Relaxed point defects in VW2Mo2 (I4/mmm)

Each is one defect in a periodic cell, named by the atoms that it adds and removes. Nearby atoms may have rearranged, and its site needn't be the most stable one. Unless it was free, the lattice is the bulk crystal's, which may come from another functional.

Cu in place of one V atom (CuMo24V11W24), relaxed in r2SCAN:
60
Lattice="-3.126 9.378 0 -4.689 -4.689 7.8067 9.378 9.378 0" pbc="T T T"
Cu 0 0 0
V 0 3.115 0
V -0.001 6.241 0
V 3.125 6.253 0
V 6.251 6.255 0
V 0 9.372 0
V 3.126 9.378 0
V 6.252 9.384 0
V 0.001 12.501 0
V 3.127 12.503 0
V 6.253 12.514 0
V 6.252 15.641 0
Mo -1.575 1.573 1.522
Mo 1.573 1.574 1.528
Mo -1.563 4.689 1.527
Mo 1.565 4.691 1.527
Mo 4.689 4.689 1.54
Mo -1.551 7.805 1.522
Mo 1.563 7.816 1.526
Mo 4.688 7.813 1.527
Mo 7.805 7.804 1.528
Mo 1.564 10.943 1.527
Mo 4.689 10.939 1.526
Mo 4.687 14.065 1.527
W 0 0 3.058
W -3.131 3.132 3.096
W 0.001 3.123 3.087
W 0.005 6.246 3.096
W 3.129 6.25 3.1
W 6.246 6.248 3.1
W -3.126 6.255 3.087
W -0.001 9.376 3.085
W 3.126 9.378 3.091
W 6.253 9.379 3.085
W 0.006 12.507 3.1
W 3.123 12.506 3.1
W -1.56 1.561 4.707
W 1.557 1.559 4.707
W -4.69 4.688 4.722
W -1.563 4.689 4.715
W 1.564 4.69 4.722
W 4.689 4.689 4.749
W -4.683 7.818 4.707
W -1.566 7.817 4.707
W 1.558 7.821 4.711
W 4.689 7.812 4.719
W 1.562 10.944 4.719
W 4.694 10.935 4.711
Mo -3.116 -3.115 6.279
Mo -3.124 0.002 6.28
Mo 0 0 6.267
Mo -3.126 3.127 6.281
Mo -0.001 3.124 6.28
Mo 3.116 3.115 6.279
Mo -3.125 6.254 6.28
Mo 0 6.251 6.281
Mo 3.114 6.262 6.285
Mo -0.002 9.376 6.28
Mo 3.126 9.378 6.28
Mo 3.138 12.494 6.285

Cu in place of one W atom (CuMo24V12W23), relaxed in r2SCAN:
60
Lattice="-3.126 9.378 0 -4.689 -4.689 7.8067 9.378 9.378 0" pbc="T T T"
V 0 0 0.021
V 0.001 3.115 0.001
V -0.006 9.374 0.002
V 6.258 9.382 0.002
V 6.251 15.641 0.001
Mo -1.554 1.554 1.53
Mo 1.552 1.551 1.528
Mo -1.563 4.689 1.525
Mo 1.562 4.683 1.528
Mo 4.689 4.689 1.523
Mo -1.572 7.824 1.53
Mo 1.557 7.814 1.528
Mo 4.694 7.815 1.528
Mo 7.826 7.827 1.528
Mo 1.558 10.941 1.528
Mo 4.695 10.942 1.528
Mo 4.69 14.073 1.528
Cu 0 0 3.119
W -3.121 3.135 3.09
W 0 3.091 3.092
W -0.005 6.242 3.09
W -3.126 6.287 3.092
W 3.125 6.251 3.09
W 6.256 6.259 3.089
W -0.029 9.372 3.092
W 3.126 9.378 3.091
W 6.281 9.384 3.092
W -0.004 12.497 3.089
W 3.127 12.505 3.09
W -1.557 -1.558 4.719
W -1.56 1.56 4.715
W 1.557 1.558 4.719
W -4.688 4.691 4.714
W -1.563 4.689 4.716
W 1.562 4.687 4.714
W 4.689 4.689 4.722
W -1.566 7.818 4.715
W 1.558 7.817 4.712
W 4.693 7.814 4.715
W 1.559 10.942 4.715
W 4.694 10.939 4.712
Mo -3.13 -3.127 6.286
Mo -3.122 0.002 6.276
Mo 0 0 6.256
Mo -3.13 3.133 6.282
Mo 0 3.12 6.277
Mo 0.004 6.245 6.282
Mo -3.126 6.258 6.277
Mo 3.127 6.252 6.283
Mo -0.004 9.376 6.276
Mo 3.126 9.378 6.277
Mo 0.004 12.505 6.286
Mo 3.125 12.504 6.283
V -4.683 1.552 7.8
V -1.562 1.562 7.802
V 1.557 1.562 7.799
V -1.563 4.689 7.805
V -4.683 7.816 7.799
V -1.564 7.816 7.802
V 1.557 7.826 7.8

Cu in place of one Mo atom (CuMo23V12W24), relaxed in r2SCAN:
60
Lattice="-3.126 9.378 0 -4.689 -4.689 7.8067 9.378 9.378 0" pbc="T T T"
V 0 0 0.005
V 3.117 3.116 0.005
V 3.114 6.263 0
V 6.261 6.262 0.005
V 3.126 9.378 0
V 3.138 12.493 0
Mo -1.562 1.562 1.527
Mo 1.557 1.559 1.534
Mo -1.563 4.689 1.527
Mo 1.565 4.688 1.52
Mo 4.689 4.689 1.492
Mo -1.564 7.816 1.527
Mo 1.557 7.822 1.533
Mo 4.691 7.811 1.522
Mo 1.561 10.945 1.522
Mo 4.695 10.934 1.533
Mo 4.687 14.067 1.52
Mo 4.695 17.197 1.534
W 0 0 3.115
W -3.128 3.132 3.089
W 0.001 3.12 3.09
W 0.002 6.246 3.089
W 3.128 6.248 3.081
W -3.127 6.258 3.09
W 6.249 6.252 3.081
W -0.004 9.375 3.091
W 3.126 9.378 3.091
W 6.256 9.381 3.091
W 0.002 12.504 3.081
W 3.124 12.507 3.081
W -1.556 -1.556 4.719
W -1.558 1.558 4.72
W 1.556 1.556 4.719
W -4.688 4.693 4.715
W -1.563 4.689 4.718
W 1.562 4.685 4.715
W 4.689 4.689 4.705
W -1.568 7.82 4.72
W 1.559 7.815 4.718
W 4.693 7.815 4.715
W 1.559 10.941 4.715
W 4.693 10.941 4.718
Mo -3.125 -3.121 6.278
Mo -3.097 0.006 6.275
Mo -3.123 3.139 6.28
Mo -0.001 3.09 6.275
Mo -0.003 6.239 6.28
Mo -3.125 6.288 6.275
Mo 3.126 6.25 6.276
Mo -0.029 9.372 6.275
Mo 3.126 9.378 6.277
Mo -0.001 12.499 6.278
Mo 3.126 12.506 6.276
Cu 0 0 6.364
V -4.687 -1.565 7.801
V -4.687 1.562 7.805
V -4.689 4.689 7.801
V 1.563 4.689 7.801
V 1.561 7.816 7.805
V 1.561 10.943 7.801
